Relaxed point defects in AgCdAlTe3 (C2221)

Each is one defect in a periodic cell, named by the atoms that it adds and removes. Nearby atoms may have rearranged, and its site needn't be the most stable one. Unless it was free, the lattice is the bulk crystal's, which may come from another functional.

Cd in place of one Ag atom (Ag17Al18Cd19Te54, charge +1), relaxed in r2SCAN:
108
Lattice="9.7388 -9.3345 -6.3674 9.7388 9.3345 -6.3674 9.7388 -9.3345 12.7348" pbc="T T T"
Al 19.479 -1.469 -11.142
Te 17.883 -2.974 -9.678
Cd 12.97 -4.562 -7.958
Ag 16.225 -1.504 -7.953
Al 13.002 1.517 -7.987
Cd 19.431 -4.536 -7.931
Te 11.332 -6.354 -6.494
Te 17.83 -6.353 -6.482
Te 14.579 2.981 -6.488
Te 11.496 -0.034 -6.392
Te 17.971 0 -6.365
Te 14.573 -2.987 -6.247
Te 21.069 -2.996 -6.248
Te 11.332 6.355 -6.239
Ag 12.988 -7.814 -4.778
Cd 9.74 -4.791 -4.775
Cd 16.224 -4.77 -4.754
Cd 22.715 -4.783 -4.778
Al 19.475 -1.491 -4.777
Cd 9.739 1.522 -4.776
Ag 16.238 1.519 -4.773
Cd 13.023 4.604 -4.812
Al 13.005 -1.519 -4.737
Te 11.387 -2.999 -3.302
Te 17.885 -2.989 -3.307
Te 11.249 -9.329 -3.185
Te 17.738 -9.335 -3.178
Te 7.973 -0.032 -3.161
Te 14.499 -0.002 -3.186
Te 8.145 -6.355 -3.06
Te 14.634 -6.353 -3.054
Te 21.132 -6.35 -3.058
Te 4.898 2.984 -3.067
Te 11.42 3.021 -3.039
Ag 12.973 -10.85 -1.59
Ag 19.473 -10.86 -1.593
Al 16.227 -7.854 -1.587
Al 22.723 -7.856 -1.597
Al 9.74 -7.85 -1.589
Cd 6.505 -4.564 -1.6
Cd 12.989 -4.577 -1.571
Cd 19.476 -4.571 -1.594
Ag 3.246 -1.509 -1.596
Ag 9.753 -1.534 -1.57
Ag 16.236 -1.526 -1.581
Al 13.001 1.444 -1.57
Al 6.47 1.52 -1.565
Te 11.326 -6.353 -0.114
Te 24.317 -6.355 -0.131
Te 17.821 -6.35 -0.128
Te 14.566 2.983 -0.135
Te 14.717 -9.341 -0.001
Te 21.214 -9.341 -0.007
Te 27.709 -9.335 -0.003
Te 4.99 -0.006 -0.005
Te 11.474 -0.004 0.012
Te 17.973 -0.004 0.003
Te 17.819 -12.329 0.12
Te 8.078 -2.99 0.128
Te 14.579 -2.993 0.134
Te 21.067 -2.991 0.12
Al 16.221 -10.835 1.579
Al 22.716 -10.82 1.587
Ag 12.986 -7.82 1.596
Ag 19.476 -7.82 1.574
Ag 25.972 -7.817 1.586
Cd 9.739 -4.778 1.598
Cd 16.238 -4.78 1.592
Cd 22.731 -4.769 1.569
Al 6.497 -1.483 1.599
Al 12.988 -1.5 1.603
Al 19.479 -1.491 1.593
Ag 9.742 1.513 1.607
Ag 16.228 1.512 1.585
Te 14.631 -12.33 3.05
Te 21.128 -12.32 3.059
Te 4.9 -2.983 3.067
Te 11.39 -2.994 3.062
Te 17.884 -2.994 3.064
Te 11.242 -9.337 3.179
Te 17.735 -9.332 3.166
Te 24.225 -9.336 3.185
Te 14.493 -0.005 3.181
Te 17.886 -15.691 3.297
Te 8.146 -6.351 3.309
Te 21.125 -6.351 3.295
Te 14.646 -6.348 3.317
Cd 19.524 -4.532 4.743
Cd 16.223 -13.914 4.751
Ag 12.975 -10.861 4.762
Ag 19.441 -10.863 4.753
Al 9.738 -7.853 4.776
Al 16.209 -7.888 4.753
Cd 6.495 -4.572 4.773
Cd 12.981 -4.568 4.776
Ag 16.232 -1.519 4.774
Te 11.333 -6.349 6.239
Te 17.798 -6.313 6.217
Te 14.715 -9.341 6.367
Te 17.825 -12.338 6.485
Te 14.574 -2.986 6.486
Al 16.21 -10.855 7.918
Ag 12.981 -7.816 7.953
Cd 9.736 -4.778 7.952
Cd 16.203 -4.73 7.992
Te 14.642 -12.318 9.43
Te 11.246 -9.333 9.547
Al 9.737 -7.85 11.138

One Ag vacancy (Ag17Al18Cd18Te54, charge -1), relaxed in r2SCAN:
107
Lattice="9.7388 -9.3345 -6.3674 9.7388 9.3345 -6.3674 9.7388 -9.3345 12.7348" pbc="T T T"
Al 19.478 -1.514 -11.144
Te 17.898 -3.013 -9.67
Cd 12.999 -4.562 -7.967
Ag 16.24 -1.533 -7.966
Al 12.968 1.447 -7.926
Te 11.325 -6.339 -6.488
Te 17.814 -6.345 -6.51
Te 14.569 2.996 -6.492
Te 17.971 0.004 -6.37
Te 21.067 -2.999 -6.255
Te 11.431 0.144 -6.254
Te 14.564 -2.968 -6.239
Te 11.318 6.315 -6.247
Ag 12.991 -7.811 -4.777
Cd 16.229 -4.768 -4.802
Cd 22.733 -4.761 -4.774
Cd 9.738 -4.738 -4.775
Al 19.48 -1.491 -4.788
Al 12.958 -1.427 -4.813
Ag 16.22 1.523 -4.78
Cd 12.925 4.499 -4.724
Te 11.389 -2.951 -3.315
Te 17.887 -2.986 -3.316
Te 8.05 0.146 -3.296
Te 11.245 -9.341 -3.192
Te 17.731 -9.332 -3.191
Te 14.493 0.005 -3.177
Te 21.132 -6.352 -3.065
Te 8.153 -6.337 -3.059
Te 14.645 -6.34 -3.055
Te 11.307 2.838 -3.149
Te 4.912 2.994 -3.058
Ag 9.671 -1.429 -1.666
Ag 12.992 -10.853 -1.594
Ag 19.479 -10.84 -1.596
Al 9.74 -7.851 -1.601
Al 16.233 -7.848 -1.591
Al 22.726 -7.848 -1.592
Cd 6.477 -4.561 -1.583
Cd 19.478 -4.564 -1.594
Cd 12.972 -4.544 -1.616
Ag 3.234 -1.539 -1.579
Ag 16.229 -1.512 -1.602
Al 6.513 1.447 -1.624
Al 12.965 1.528 -1.623
Cd 9.816 4.692 -1.65
Te 17.826 -6.35 -0.119
Te 11.33 -6.343 -0.133
Te 24.314 -6.342 -0.127
Te 14.579 2.989 -0.123
Te 14.726 -9.331 0.004
Te 21.228 -9.338 0.005
Te 27.711 -9.342 0.004
Te 4.983 -0.004 -0.006
Te 11.478 0.004 -0.021
Te 17.977 -0.004 0.001
Te 17.823 -12.31 0.126
Te 8.093 -2.956 0.098
Te 14.571 -2.981 0.121
Te 21.07 -2.99 0.131
Al 16.242 -10.803 1.606
Al 22.74 -10.827 1.601
Ag 12.982 -7.806 1.595
Ag 19.487 -7.817 1.608
Ag 25.973 -7.81 1.593
Cd 9.73 -4.753 1.574
Cd 16.224 -4.762 1.593
Cd 22.727 -4.771 1.618
Al 6.481 -1.492 1.584
Al 12.977 -1.467 1.577
Al 19.477 -1.492 1.604
Ag 9.733 1.523 1.567
Ag 16.241 1.523 1.592
Te 4.889 -3.005 3.043
Te 14.646 -12.313 3.063
Te 21.125 -12.285 3.087
Te 11.396 -2.978 3.051
Te 17.894 -3.002 3.072
Te 11.241 -9.336 3.181
Te 17.739 -9.327 3.201
Te 24.238 -9.334 3.188
Te 14.494 0.001 3.182
Te 17.891 -15.676 3.315
Te 8.149 -6.341 3.303
Te 14.639 -6.344 3.312
Te 21.143 -6.35 3.323
Cd 16.245 -13.879 4.798
Ag 12.985 -10.845 4.786
Al 9.739 -7.842 4.775
Al 16.252 -7.809 4.809
Cd 6.487 -4.557 4.777
Cd 12.99 -4.555 4.774
Cd 19.404 -4.648 4.833
Ag 16.224 -1.528 4.778
Ag 19.539 -10.76 4.852
Te 11.329 -6.34 6.247
Te 17.909 -6.497 6.334
Te 14.724 -9.332 6.363
Te 17.824 -12.284 6.5
Te 14.591 -3.009 6.512
Cd 16.297 -4.836 7.911
Al 16.258 -10.761 8.001
Ag 12.998 -7.811 7.964
Cd 9.751 -4.748 7.976
Te 14.651 -12.303 9.423
Te 11.248 -9.333 9.554
Al 9.741 -7.852 11.151

Ag in place of one Cd atom (Ag19Al18Cd17Te54, charge -1), relaxed in r2SCAN:
108
Lattice="9.7388 -9.3345 -6.3674 9.7388 9.3345 -6.3674 9.7388 -9.3345 12.7348" pbc="T T T"
Al 19.476 -1.472 -11.141
Te 17.886 -2.984 -9.677
Cd 19.475 -4.569 -7.963
Ag 16.221 -1.523 -7.951
Cd 12.945 -4.615 -7.924
Al 12.982 1.473 -7.946
Te 17.821 -6.354 -6.494
Te 11.298 -6.335 -6.457
Te 14.569 2.989 -6.489
Te 11.483 -0.017 -6.367
Te 17.971 -0.009 -6.363
Te 14.566 -2.993 -6.244
Te 21.068 -2.989 -6.244
Te 11.327 6.349 -6.237
Ag 12.972 -7.803 -4.799
Ag 9.728 -4.788 -4.778
Cd 16.215 -4.776 -4.782
Cd 22.726 -4.767 -4.773
Al 19.471 -1.488 -4.778
Ag 9.738 1.498 -4.777
Ag 16.233 1.52 -4.78
Cd 12.986 4.56 -4.78
Al 12.967 -1.515 -4.738
Te 11.361 -3.021 -3.355
Te 17.885 -2.997 -3.312
Te 11.24 -9.326 -3.18
Te 17.732 -9.333 -3.187
Te 7.989 -0.015 -3.189
Te 14.5 0.007 -3.184
Te 14.63 -6.351 -3.055
Te 21.136 -6.351 -3.058
Te 8.174 -6.334 -3.089
Te 4.906 2.989 -3.061
Te 11.395 2.982 -3.061
Ag 12.974 -10.847 -1.603
Ag 19.474 -10.847 -1.593
Al 9.698 -7.827 -1.611
Al 16.22 -7.847 -1.598
Al 22.73 -7.847 -1.582
Cd 6.529 -4.61 -1.623
Cd 19.477 -4.567 -1.594
Cd 12.945 -4.527 -1.632
Ag 3.25 -1.525 -1.597
Ag 9.772 -1.533 -1.624
Ag 16.233 -1.52 -1.59
Al 6.494 1.473 -1.604
Al 12.989 1.48 -1.591
Te 24.322 -6.352 -0.125
Te 11.326 -6.348 -0.137
Te 17.819 -6.349 -0.129
Te 14.577 2.987 -0.122
Te 14.717 -9.338 -0.004
Te 21.221 -9.34 0.003
Te 27.715 -9.33 -0.006
Te 4.99 -0.004 -0.001
Te 11.478 0.002 0.002
Te 17.977 -0.003 0.001
Te 17.818 -12.319 0.126
Te 8.088 -2.984 0.112
Te 14.571 -2.993 0.125
Te 21.069 -3 0.126
Al 16.223 -10.818 1.595
Al 22.717 -10.829 1.61
Ag 12.975 -7.805 1.581
Ag 19.479 -7.815 1.587
Ag 25.987 -7.806 1.613
Cd 9.739 -4.768 1.571
Cd 16.228 -4.766 1.587
Cd 22.74 -4.777 1.602
Al 6.499 -1.493 1.577
Al 12.989 -1.482 1.589
Al 19.485 -1.491 1.594
Ag 9.741 1.518 1.592
Ag 16.242 1.523 1.598
Te 14.641 -12.331 3.059
Te 21.128 -12.321 3.074
Te 4.904 -2.988 3.054
Te 11.394 -2.984 3.056
Te 17.885 -2.989 3.061
Te 11.241 -9.333 3.181
Te 17.736 -9.328 3.175
Te 24.226 -9.334 3.184
Te 14.493 0.002 3.186
Te 17.887 -15.685 3.317
Te 21.132 -6.355 3.311
Te 8.15 -6.341 3.303
Te 14.638 -6.345 3.306
Cd 16.267 -13.867 4.814
Ag 12.979 -10.856 4.77
Ag 19.436 -10.866 4.795
Al 16.225 -7.855 4.774
Al 9.738 -7.844 4.775
Cd 6.491 -4.563 4.774
Cd 12.984 -4.561 4.776
Cd 19.48 -4.569 4.779
Ag 16.233 -1.513 4.786
Te 17.82 -6.353 6.242
Te 11.327 -6.342 6.245
Te 14.713 -9.329 6.364
Te 17.848 -12.349 6.532
Te 14.571 -2.989 6.499
Al 16.244 -10.848 7.92
Ag 12.984 -7.816 7.961
Cd 9.738 -4.767 7.979
Cd 16.231 -4.775 7.965
Te 14.648 -12.324 9.43
Te 11.243 -9.343 9.546
Al 9.777 -7.827 11.162
